Relaxed structures from a DFT study of the reaction Mo(CH2CHCH2)Cp(CO)2* → Mo(cyclo[CCHCHCHCH])(CH2CHCH2)(CO)2* + H* on Mo(110) precovered with 2.9 CH2CHCH2 per nm²

They can include metastable forms and reference structures, such as a clean host or a free molecule. Learned potentials proposed many of the starting structures, and made any amorphous part.

A slab (C15H25Mo100), relaxed in rev-vdW-DF2 with the first 50 atoms held:
140
Lattice="13.6343 0 0 -4.5448 12.8545 0 0 0 25" pbc="T T F"
Mo 0 0 6
Mo 2.727 0 6
Mo 5.454 0 6
Mo 8.181 0 6
Mo 10.907 0 6
Mo -0.909 2.571 6
Mo 1.818 2.571 6
Mo 4.545 2.571 6
Mo 7.272 2.571 6
Mo 9.998 2.571 6
Mo -1.818 5.142 6
Mo 0.909 5.142 6
Mo 3.636 5.142 6
Mo 6.363 5.142 6
Mo 9.089 5.142 6
Mo -2.727 7.713 6
Mo 0 7.713 6
Mo 2.727 7.713 6
Mo 5.454 7.713 6
Mo 8.181 7.713 6
Mo -3.636 10.284 6
Mo -0.909 10.284 6
Mo 1.818 10.284 6
Mo 4.545 10.284 6
Mo 7.272 10.284 6
Mo 0.909 1.286 8.226
Mo 3.636 1.286 8.226
Mo 6.363 1.286 8.226
Mo 9.089 1.286 8.226
Mo 11.816 1.286 8.226
Mo 0 3.856 8.226
Mo 2.727 3.856 8.226
Mo 5.454 3.856 8.226
Mo 8.181 3.856 8.226
Mo 10.907 3.856 8.226
Mo -0.909 6.427 8.226
Mo 1.818 6.427 8.226
Mo 4.545 6.427 8.226
Mo 7.272 6.427 8.226
Mo 9.999 6.427 8.226
Mo -1.818 8.998 8.226
Mo 0.909 8.998 8.226
Mo 3.636 8.998 8.226
Mo 6.363 8.998 8.226
Mo 9.089 8.998 8.226
Mo -2.727 11.569 8.226
Mo 0 11.569 8.226
Mo 2.727 11.569 8.226
Mo 5.454 11.569 8.226
Mo 8.181 11.569 8.226
Mo 8.158 0.002 10.435
Mo 1.824 2.575 10.443
Mo 9.995 2.575 10.42
Mo 0.901 5.138 10.447
Mo 6.362 5.147 10.429
Mo 9.089 5.12 10.444
Mo 0.01 7.708 10.44
Mo 1.83 10.28 10.448
Mo -4.536 12.845 10.425
Mo 0.908 12.844 10.439
Mo 2.718 0.004 10.469
Mo 10.904 0.007 10.465
Mo 4.556 2.562 10.458
Mo 7.272 2.561 10.475
Mo 12.709 2.577 10.463
Mo 3.657 5.141 10.46
Mo 11.785 5.173 10.451
Mo -2.72 7.71 10.45
Mo 2.739 7.714 10.462
Mo 5.465 7.696 10.472
Mo 8.196 7.698 10.484
Mo -3.639 10.303 10.46
Mo -0.896 10.272 10.458
Mo 4.564 10.276 10.464
Mo 7.272 10.262 10.46
Mo 3.688 1.198 12.581
Mo 6.396 1.264 12.642
Mo 11.835 1.294 12.57
Mo 2.665 3.809 12.586
Mo 8.159 3.8 12.567
Mo -0.058 3.926 12.563
Mo -0.877 6.437 12.598
Mo 1.813 6.444 12.574
Mo 4.494 6.381 12.636
Mo 7.368 6.544 12.642
Mo -1.736 8.98 12.57
Mo 0.947 8.996 12.621
Mo 3.643 8.971 12.591
Mo 9.226 9.066 12.554
Mo 0.053 11.519 12.59
Mo -2.673 11.57 12.618
Mo 2.736 11.571 12.597
Mo 5.396 11.595 12.56
Mo 0.897 1.316 12.696
Mo 9.117 1.267 12.74
Mo 5.419 3.869 12.706
Mo 10.851 3.867 12.737
Mo 6.373 8.981 12.71
Mo 8.153 11.578 12.706
Mo 10.004 6.429 12.788
C 1.222 3.02 14.351
C 6.659 10.811 14.395
C 2.251 0.76 14.503
C 6.487 2.974 14.528
C 9.183 10.651 14.546
H 3.28 1.225 14.649
C 10.699 2.095 14.581
H 2.22 3.538 14.601
H 11.653 1.496 14.68
C 5.135 5.072 14.739
C 7.421 7.475 14.739
H 9.204 9.553 14.73
H 6.408 9.761 14.725
C 1.144 1.64 14.838
H 6.508 1.887 14.805
H 0.424 3.671 14.786
C 8.495 6.457 14.762
H 5.799 11.421 14.765
C 9.486 1.335 14.908
H 7.425 3.448 14.889
C 10.861 3.516 14.91
C 5.229 3.634 14.863
C 9.897 6.828 14.948
C 7.947 11.363 14.853
H -3.547 11.067 15.018
H -2.28 12.644 15.022
H 4.184 5.507 15.089
H 8.213 5.466 15.139
H 6.006 5.614 15.104
H 7.796 8.449 15.06
H 4.413 3.044 15.281
H 11.83 3.793 15.345
H 6.534 7.23 15.333
H 10.105 7.828 15.341
H 9.66 0.353 15.359
H 10.534 6.072 15.422
H 8.738 1.892 15.488
H 10.03 3.943 15.486
H 7.956 12.219 15.534
H 0.39 1.351 15.575
